Relaxed structures: MgCu2ZrC2

The amount of N in MgCu2ZrC2 was varied, by putting it in place of one C atom in cells of 24 and 12 atoms. In each cell the atoms and the lattice relaxed.

MgCu2ZrC2 (P4/mmm), relaxed in SCAN (VASP):
{"group": "P4/mmm", "cell": {"a": 4.616, "c": 3.732}, "sites": [["C", "2e", 0, 0.5, 0.5], ["Cu", "2f", 0, 0.5, 0], ["Mg", "1d", 0.5, 0.5, 0.5], ["Zr", "1b", 0, 0, 0.5]]}

N substituting for C in MgCu2ZrC2 (P4/mmm), 12.5% N, relaxed in PBE (VASP):
{"group": "Immm", "cell": {"a": 7.573, "b": 9.19, "c": 9.253}, "sites": [["C", "2a", 0, 0, 0], ["C", "2b", 0, 0.5, 0.5], ["C", "2d", 0, 0.5, 0], ["C", "8l", 0, 0.2475, 0.2513], ["Cu", "4e", 0.2494, 0.5, 0.5], ["Cu", "4f", 0.2481, 0.5, 0], ["Cu", "8k", 0.25, 0.25, 0.25], ["Mg", "4i", 0, 0, 0.2528], ["Mg", "4j", 0, 0.5, 0.2502], ["N", "2c", 0, 0, 0.5], ["Zr", "4g", 0, 0.25, 0], ["Zr", "4h", 0, 0.2466, 0.5]]}

N substituting for C in MgCu2ZrC2 (P4/mmm), 25% N, relaxed in PBE (VASP):
12
Lattice="4.5599 0 -3.7944 0 -4.6204 -3.7944 0 4.6204 -3.7944" pbc="T T T"
Cu 2.28 0 -7.611
Mg 2.28 -2.28 -5.692
Zr 0.031 0 -5.692
N 2.28 0 -5.692
Zr 4.529 0 -5.692
Mg 2.28 2.28 -5.692
Cu 0 -2.31 -3.794
Cu 2.28 0 -3.773
Cu 0 2.31 -3.794
C 0 -2.31 -1.897
C 2.28 0 -1.897
C 0 2.31 -1.897

N substituting for C in MgCu2ZrC2 (P4/mmm), 25% N, relaxed in SCAN (VASP):
12
Lattice="4.5362 0 -3.7486 0 -4.5924 -3.7486 0 4.5924 -3.7486" pbc="T T T"
Cu 2.268 0 -7.518
Mg 2.268 -2.261 -5.623
Zr 0.03 0 -5.623
N 2.268 0 -5.623
Zr 4.506 0 -5.623
Mg 2.268 2.261 -5.623
Cu 0 -2.296 -3.749
Cu 2.268 0 -3.728
Cu 0 2.296 -3.749
C 0 -2.296 -1.874
C 2.268 0 -1.874
C 0 2.296 -1.874
